Relaxed structures: Fd-3m Si(100) on Fm-3m K2Pt(111)

5 cells of Si(100) on 3 of K2Pt(111), with [001] along [10-1]; the film is strained by +1.4% and −2.4% in the plane and +0.5% along its normal. The learned potential PET-MAD placed the film on the substrate, for up to three pairs of terminations. DFT then relaxed up to 6 Å on each side of the interface, with the rest of the substrate held and the rest of the film rigid, and the same atoms of each slab alone.

The interface (H10K36Pt18Si85), relaxed in r2SCAN+rVV10:
149
Lattice="5.2999 0 0 -2.65 13.7696 0 0 0 61.44" pbc="T T F"
K 0.008 0.014 6.702
K 2.658 4.604 6.702
K 0.008 9.194 6.702
Pt 2.655 1.543 7.86
Pt 0.005 6.133 7.86
Pt 2.655 10.723 7.86
K 0.01 3.073 8.939
K 2.66 7.663 8.939
K 0.01 12.253 8.939
K 2.65 1.532 11.092
K 0 6.122 11.092
K 2.65 10.712 11.092
Pt 0 3.06 12.16
Pt 2.65 7.65 12.16
Pt 0 12.24 12.16
K 0 0 13.242
K 2.65 4.59 13.242
K 0 9.18 13.242
K 0 3.06 15.406
K 2.65 7.65 15.406
K 0 12.24 15.406
Pt 0 0 16.488
Pt 2.65 4.59 16.488
Pt 0 9.18 16.488
K 2.65 1.53 17.569
K 0 6.12 17.569
K 2.65 10.71 17.569
K 0 0 19.733
K 2.65 4.59 19.733
K 0 9.18 19.733
Pt 2.65 1.53 20.815
Pt 0 6.12 20.815
Pt 2.65 10.71 20.815
K 0 3.06 21.897
K 2.65 7.65 21.897
K 0 12.24 21.897
K 2.65 1.53 24.061
K 0 6.12 24.061
K 2.65 10.71 24.061
Pt 0 3.06 25.142
Pt 2.65 7.65 25.142
Pt 0 12.24 25.142
K 0.06 0.011 25.904
K 2.549 4.683 25.996
K -0.006 9.104 26.199
K -0.547 3.127 28.199
K 1.01 11.905 28.372
K 2.802 7.69 28.476
K 2.099 1.449 29.291
Pt 2.001 4.551 29.37
Pt 0.51 8.996 29.898
K -0.703 5.625 30.239
K -1.539 11.284 30.642
Pt 4.672 0.593 30.839
Si 0.08 2.59 31.72
Si 1.816 4.254 31.654
Si -0.03 7.994 31.935
Si 1.607 9.664 31.854
Si 0.28 13.384 31.907
Si 0.946 0.54 32.809
Si 3.565 3.385 32.996
Si 0.927 6.067 32.982
Si 3.458 8.852 33.085
Si 0.898 11.51 33.125
Si 2.269 1.9 34.305
Si 2.319 12.956 34.345
Si -0.444 4.761 34.386
Si 2.24 7.392 34.412
Si -0.503 10.221 34.462
Si 3.589 0.552 35.717
Si 0.927 3.316 35.694
Si 0.9 8.818 35.735
Si 3.57 6.081 35.8
Si -1.751 11.616 35.805
Si 4.893 1.946 37.116
Si 2.243 4.699 37.116
Si -0.407 7.453 37.116
Si 2.243 10.207 37.116
Si -0.407 12.961 37.116
Si 0.918 0.569 38.481
Si 3.568 3.322 38.481
Si 0.918 6.077 38.481
Si 3.568 8.83 38.481
Si 0.918 11.584 38.481
Si 2.243 1.946 39.846
Si -0.407 4.699 39.846
Si 2.243 7.453 39.846
Si -0.407 10.207 39.846
Si 2.243 12.961 39.846
Si 3.568 0.569 41.211
Si 0.918 3.322 41.211
Si 3.568 6.077 41.211
Si 0.918 8.83 41.211
Si -1.732 11.584 41.211
Si 4.893 1.946 42.576
Si 2.243 4.699 42.576
Si -0.407 7.453 42.576
Si 2.243 10.207 42.576
Si -0.407 12.961 42.576
Si 0.918 0.569 43.941
Si 3.568 3.322 43.941
Si 0.918 6.077 43.941
Si 3.568 8.83 43.941
Si 0.918 11.584 43.941
Si 2.243 1.946 45.306
Si -0.407 4.699 45.306
Si 2.243 7.453 45.306
Si -0.407 10.207 45.306
Si 2.243 12.961 45.306
Si 3.568 0.569 46.671
Si 0.918 3.322 46.671
Si 3.568 6.077 46.671
Si 0.918 8.83 46.671
Si -1.732 11.584 46.671
Si 4.893 1.946 48.036
Si 2.243 4.699 48.036
Si -0.407 7.453 48.036
Si 2.243 10.207 48.036
Si -0.407 12.961 48.036
Si 0.921 0.572 49.397
Si 3.571 3.325 49.397
Si 0.921 6.08 49.397
Si 3.571 8.833 49.397
Si 0.921 11.587 49.397
Si 2.263 1.933 50.758
Si -0.387 4.687 50.758
Si 2.263 7.441 50.758
Si -0.387 10.195 50.758
Si 2.263 12.949 50.758
Si 3.587 0.552 52.12
Si 0.937 3.306 52.12
Si 3.587 6.06 52.12
Si 0.937 8.814 52.12
Si -1.713 11.568 52.12
Si 4.679 2.153 53.418
Si 2.029 4.907 53.418
Si -0.621 7.661 53.418
Si 2.029 10.415 53.418
Si -0.621 13.169 53.418
H 0.961 0.403 53.647
H 3.611 3.157 53.647
H 0.961 5.911 53.647
H 3.611 8.665 53.647
H 0.961 11.418 53.647
H -0.195 1.78 54.788
H 2.455 4.534 54.788
H -0.195 7.288 54.788
H 2.455 10.042 54.788
H -0.195 12.796 54.788

The strained slab of Fd-3m Si(100) alone (H10Si85), relaxed in r2SCAN+rVV10:
95
Lattice="5.2999 0 0 -2.65 13.7696 0 0 0 38.4" pbc="T T F"
Si -0.108 2.446 7.531
Si 2.656 10.716 7.657
Si -1.195 6.923 7.841
Si -1.139 12.355 8.219
Si 1.41 4.043 8.298
Si 0.804 0.713 8.918
Si -1.636 8.953 8.895
Si 3.541 3.318 9.001
Si 0.732 6.182 8.963
Si 0.938 11.601 8.996
Si 2.266 7.472 10.254
Si 2.272 1.865 10.362
Si -0.506 4.717 10.413
Si -0.333 10.179 10.397
Si 2.19 13.048 10.352
Si 0.925 3.316 11.699
Si 3.534 6.14 11.748
Si 0.969 8.813 11.745
Si -1.727 11.611 11.686
Si 3.575 0.588 11.799
Si 4.894 1.968 13.101
Si 2.244 4.721 13.101
Si -0.406 7.475 13.101
Si 2.244 10.229 13.101
Si -0.406 12.983 13.101
Si 0.919 0.591 14.466
Si 3.569 3.345 14.466
Si 0.919 6.098 14.466
Si 3.569 8.852 14.466
Si 0.919 11.606 14.466
Si 2.244 1.968 15.831
Si -0.406 4.721 15.831
Si 2.244 7.475 15.831
Si -0.406 10.229 15.831
Si 2.244 12.983 15.831
Si 3.569 0.591 17.196
Si 0.919 3.345 17.196
Si 3.569 6.098 17.196
Si 0.919 8.852 17.196
Si -1.731 11.606 17.196
Si 4.894 1.968 18.561
Si 2.244 4.721 18.561
Si -0.406 7.475 18.561
Si 2.244 10.229 18.561
Si -0.406 12.983 18.561
Si 0.919 0.591 19.926
Si 3.569 3.345 19.926
Si 0.919 6.098 19.926
Si 3.569 8.852 19.926
Si 0.919 11.606 19.926
Si 2.244 1.968 21.291
Si -0.406 4.721 21.291
Si 2.244 7.475 21.291
Si -0.406 10.229 21.291
Si 2.244 12.983 21.291
Si 3.569 0.591 22.656
Si 0.919 3.345 22.656
Si 3.569 6.098 22.656
Si 0.919 8.852 22.656
Si -1.731 11.606 22.656
Si 4.894 1.968 24.021
Si 2.244 4.721 24.021
Si -0.406 7.475 24.021
Si 2.244 10.229 24.021
Si -0.406 12.983 24.021
Si 0.922 0.594 25.382
Si 3.572 3.348 25.382
Si 0.922 6.101 25.382
Si 3.572 8.855 25.382
Si 0.922 11.609 25.382
Si 2.264 1.956 26.744
Si -0.386 4.709 26.744
Si 2.264 7.463 26.744
Si -0.386 10.217 26.744
Si 2.264 12.971 26.744
Si 3.588 0.574 28.105
Si 0.938 3.328 28.105
Si 3.588 6.082 28.105
Si 0.938 8.836 28.105
Si -1.712 11.59 28.105
Si 4.68 2.175 29.403
Si 2.03 4.929 29.403
Si -0.62 7.683 29.403
Si 2.03 10.437 29.403
Si -0.62 13.191 29.403
H 0.961 0.425 29.632
H 3.611 3.179 29.632
H 0.961 5.933 29.632
H 3.611 8.687 29.632
H 0.961 11.441 29.632
H -0.194 1.802 30.773
H 2.456 4.556 30.773
H -0.194 7.31 30.773
H 2.456 10.064 30.773
H -0.194 12.818 30.773
